Relaxed structures: I41/amd Sn(110) on P63/mmc WB2(10-12)

10 cells of Sn(110) on 3 of WB2(10-12), with [1-1-1] along [1-210]; the film is strained by +2.1% and −0.1% in the plane and −0.6% along its normal. The learned potential PET-MAD placed the film on the substrate, for up to three pairs of terminations. DFT then relaxed up to 6 Å on each side of the interface, with the rest of the substrate held and the rest of the film rigid, and the same atoms of each slab alone.

The interface (B120Sn60W60), relaxed in r2SCAN+rVV10:
240
Lattice="-9.0176 0 0 -3.0059 -14.8714 0 0 0 38.4" pbc="T T F"
W -9.019 -2.319 7.522
W -6.013 -2.319 7.522
W -3.007 -2.319 7.522
B -7.515 -0.667 7.559
B -4.509 -0.667 7.559
B -1.503 -0.667 7.559
B -9.017 -0.102 7.99
B -6.011 -0.102 7.99
B -3.006 -0.102 7.99
B -10.521 -11.24 8.146
B -7.515 -11.24 8.146
B -4.509 -11.24 8.146
W -9.016 -9.555 8.31
W -6.01 -9.555 8.31
W -3.004 -9.555 8.31
B -10.519 -7.832 8.321
B -7.513 -7.832 8.321
B -4.508 -7.832 8.321
B -9.018 -4.382 8.384
B -6.012 -4.382 8.384
B -3.006 -4.382 8.384
B -7.516 -3.639 8.598
B -4.51 -3.639 8.598
B -1.504 -3.639 8.598
W -10.518 -13.438 8.746
W -7.512 -13.438 8.746
W -4.506 -13.438 8.746
B -9.017 -11.712 8.787
B -6.011 -11.712 8.787
B -3.005 -11.712 8.787
B -9.016 -7.417 9.009
B -6.011 -7.417 9.009
B -3.005 -7.417 9.009
W -7.512 -5.714 9.479
W -4.506 -5.714 9.479
W -1.5 -5.714 9.479
W -7.516 -1.538 9.779
W -4.51 -1.538 9.779
W -1.504 -1.538 9.779
B -9.018 -14.668 9.991
B -6.012 -14.668 9.991
B -3.006 -14.668 9.991
B -9.018 -10.446 10.363
B -6.013 -10.446 10.363
B -3.007 -10.446 10.363
W -10.521 -8.683 10.583
W -7.515 -8.683 10.583
W -4.509 -8.683 10.583
B -7.514 -3.612 10.567
B -4.509 -3.612 10.567
B -1.503 -3.612 10.567
B -10.521 -14.349 10.816
B -7.515 -14.349 10.816
B -4.509 -14.349 10.816
B -9.017 -6.923 10.793
B -6.011 -6.923 10.793
B -3.005 -6.923 10.793
W -9.018 -12.551 11.106
W -6.012 -12.551 11.106
W -3.006 -12.551 11.106
B -9.019 -2.716 11.11
B -6.013 -2.716 11.11
B -3.007 -2.716 11.11
B -10.522 -10.784 11.358
B -7.516 -10.784 11.358
B -4.51 -10.784 11.358
B -7.514 -6.606 11.629
B -4.508 -6.606 11.629
B -1.502 -6.606 11.629
W -9.017 -4.81 11.887
W -6.011 -4.81 11.887
W -3.005 -4.81 11.887
W -9.018 -0.653 12.208
W -6.012 -0.653 12.208
W -3.006 -0.653 12.208
B -10.52 -13.736 12.449
B -7.515 -13.736 12.449
B -4.509 -13.736 12.449
B -10.52 -9.56 12.741
B -7.515 -9.56 12.741
B -4.509 -9.56 12.741
W -9.018 -7.792 13.007
W -6.012 -7.792 13.007
W -3.006 -7.792 13.007
B -9.018 -2.736 12.97
B -6.012 -2.736 12.97
B -3.006 -2.736 12.97
B -9.018 -13.432 13.262
B -6.012 -13.432 13.262
B -3.006 -13.432 13.262
B -7.515 -5.996 13.262
B -4.509 -5.996 13.262
B -1.503 -5.996 13.262
W -10.521 -11.636 13.517
W -7.515 -11.636 13.517
W -4.509 -11.636 13.517
B -7.515 -1.821 13.554
B -4.509 -1.821 13.554
B -1.503 -1.821 13.554
B -9.018 -9.868 13.782
B -6.012 -9.868 13.782
B -3.006 -9.868 13.782
B -9.018 -5.694 14.074
B -6.01 -5.699 14.075
B -3.005 -5.697 14.075
W -7.513 -3.909 14.318
W -4.508 -3.91 14.32
W -1.506 -3.906 14.324
W -10.521 -14.617 14.638
W -7.518 -14.616 14.642
W -4.51 -14.619 14.64
B -9.019 -12.825 14.893
B -6.015 -12.823 14.893
B -3.008 -12.826 14.893
B -9.02 -8.653 15.174
B -6.01 -8.655 15.177
B -3.007 -8.652 15.182
W -7.519 -6.882 15.438
W -4.502 -6.887 15.447
B -7.523 -1.835 15.4
B -4.502 -1.837 15.399
B -1.506 -1.831 15.415
W -1.502 -6.875 15.451
B -10.521 -12.511 15.729
B -7.522 -12.507 15.738
B -4.512 -12.5 15.727
B -9.019 -5.072 15.705
B -6.013 -5.1 15.711
B -3.004 -5.074 15.706
W -9.024 -10.746 15.928
W -3.005 -10.744 15.941
B -6.012 -0.954 15.935
W -6.013 -10.742 15.953
B -9.017 -0.936 15.978
B -3.01 -0.938 15.977
B -10.518 -8.965 16.205
B -7.517 -8.972 16.207
B -4.51 -8.969 16.214
B -7.519 -4.772 16.523
B -4.505 -4.769 16.52
B -1.504 -4.77 16.534
W -6.013 -3.02 16.728
W -9.017 -3.01 16.763
W -3.004 -3.006 16.762
W -6.015 -13.677 17.047
W -9.022 -13.693 17.09
W -3.013 -13.673 17.056
B -10.532 -11.978 17.449
B -4.508 -11.978 17.449
B -7.519 -11.981 17.477
B -7.511 -7.736 17.622
B -10.519 -7.718 17.686
B -4.513 -7.727 17.68
B -6.014 -0.985 17.749
W -9.004 -5.973 17.848
W -6.019 -5.964 17.813
W -3.019 -5.956 17.84
B -9.014 -0.909 17.862
B -3.009 -0.91 17.858
B -9.022 -11.582 18.178
B -6.016 -11.625 18.2
B -3.013 -11.599 18.19
B -7.502 -0.103 18.249
B -4.522 -0.102 18.241
W -10.536 -9.867 18.313
W -4.492 -9.873 18.344
W -7.525 -9.849 18.283
B -7.511 -4.274 18.3
B -4.521 -4.278 18.288
B -1.497 -4.284 18.308
B -1.502 -0.062 18.279
B -9.008 -8.147 18.477
B -6.02 -8.109 18.488
B -3.007 -8.149 18.47
B -6.013 -3.882 18.933
B -9.018 -3.861 18.95
B -3.008 -3.894 18.963
W -7.486 -2.133 19.072
W -4.541 -2.139 19.06
W -1.502 -2.125 19.088
Sn -9.008 -14.56 20.169
Sn -5.324 -11.652 20.561
Sn -9.831 -11.525 20.623
Sn -8.234 -6.396 20.585
Sn -4.468 -14.533 20.654
Sn -3.368 -6.094 20.703
Sn -2.674 -9.03 20.836
Sn -6.551 -8.846 20.763
Sn -3.017 -3.016 21.329
Sn -9.019 -2.725 21.44
Sn -6.022 -2.721 21.534
Sn -11.202 -13.937 22.371
Sn -5.801 -5.503 22.402
Sn -6.699 -14.294 22.595
Sn -7.656 -11.4 22.568
Sn -1.136 -5.487 22.64
Sn -9.175 -8.528 22.805
Sn -3.43 -11.283 22.929
Sn -4.814 -8.398 23.142
Sn -2.85 -2.024 24.107
Sn -8.996 -1.375 24.191
Sn -5.758 -1.13 24.182
Sn -7.338 -7.149 24.745
Sn -4.906 -13.294 24.817
Sn -9.331 -13.012 24.782
Sn -2.682 -7.107 24.767
Sn -4.24 -4.529 24.808
Sn -6.112 -10.421 24.935
Sn -10.61 -10.161 24.887
Sn -8.54 -4.312 24.899
Sn -7.176 -12.949 26.863
Sn -2.668 -12.949 26.863
Sn -8.379 -9.975 26.863
Sn -3.87 -9.975 26.863
Sn -9.581 -7.001 26.863
Sn -5.072 -7.001 26.863
Sn -6.275 -4.027 26.863
Sn -1.766 -4.027 26.863
Sn -7.477 -1.052 26.863
Sn -2.968 -1.052 26.863
Sn -8.823 -14.437 28.994
Sn -4.314 -14.437 28.994
Sn -10.025 -11.463 28.994
Sn -5.517 -11.463 28.994
Sn -6.719 -8.489 28.994
Sn -2.21 -8.489 28.994
Sn -7.921 -5.514 28.994
Sn -3.413 -5.514 28.994
Sn -9.124 -2.54 28.994
Sn -4.615 -2.54 28.994
Sn -11.077 -14.438 30.947
Sn -6.568 -14.438 30.947
Sn -7.771 -11.464 30.947
Sn -3.262 -11.464 30.947
Sn -8.973 -8.489 30.947
Sn -4.464 -8.489 30.947
Sn -5.667 -5.515 30.947
Sn -1.158 -5.515 30.947
Sn -6.869 -2.541 30.947
Sn -2.36 -2.541 30.947

The strained slab of I41/amd Sn(110) alone (Sn60), relaxed in r2SCAN+rVV10:
60
Lattice="-9.0176 0 0 -3.0059 -14.8714 0 0 0 24" pbc="T T F"
Sn -10.023 -12.107 6.824
Sn -5.515 -12.107 6.824
Sn -6.717 -9.132 6.823
Sn -2.209 -9.133 6.824
Sn -7.919 -6.158 6.824
Sn -3.411 -6.158 6.823
Sn -9.122 -3.184 6.823
Sn -4.613 -3.184 6.823
Sn -5.815 -0.208 6.823
Sn -1.306 -0.209 6.825
Sn -11.127 -14.382 8.727
Sn -6.619 -14.383 8.727
Sn -7.821 -11.409 8.727
Sn -3.313 -11.409 8.727
Sn -9.023 -8.435 8.726
Sn -4.515 -8.433 8.727
Sn -5.717 -5.459 8.727
Sn -1.208 -5.461 8.727
Sn -6.92 -2.485 8.726
Sn -2.411 -2.486 8.726
Sn -4.845 -13.251 10.945
Sn -9.354 -13.249 10.944
Sn -10.557 -10.275 10.944
Sn -6.047 -10.276 10.944
Sn -7.25 -7.303 10.944
Sn -2.742 -7.301 10.944
Sn -8.452 -4.328 10.944
Sn -3.943 -4.326 10.944
Sn -5.146 -1.353 10.944
Sn -0.637 -1.354 10.944
Sn -7.124 -12.811 12.994
Sn -2.615 -12.811 12.994
Sn -8.326 -9.837 12.994
Sn -3.818 -9.837 12.994
Sn -9.529 -6.863 12.994
Sn -5.02 -6.863 12.994
Sn -6.222 -3.889 12.994
Sn -1.714 -3.889 12.994
Sn -7.425 -0.914 12.994
Sn -2.916 -0.914 12.994
Sn -8.771 -14.299 15.125
Sn -4.262 -14.299 15.125
Sn -9.973 -11.325 15.125
Sn -5.464 -11.325 15.125
Sn -6.667 -8.351 15.125
Sn -2.158 -8.351 15.125
Sn -7.869 -5.377 15.125
Sn -3.36 -5.377 15.125
Sn -9.071 -2.402 15.125
Sn -4.563 -2.402 15.125
Sn -11.025 -14.3 17.079
Sn -6.516 -14.3 17.079
Sn -7.718 -11.326 17.079
Sn -3.21 -11.326 17.079
Sn -8.921 -8.351 17.079
Sn -4.412 -8.351 17.079
Sn -5.614 -5.377 17.079
Sn -1.106 -5.377 17.079
Sn -6.817 -2.403 17.079
Sn -2.308 -2.403 17.079
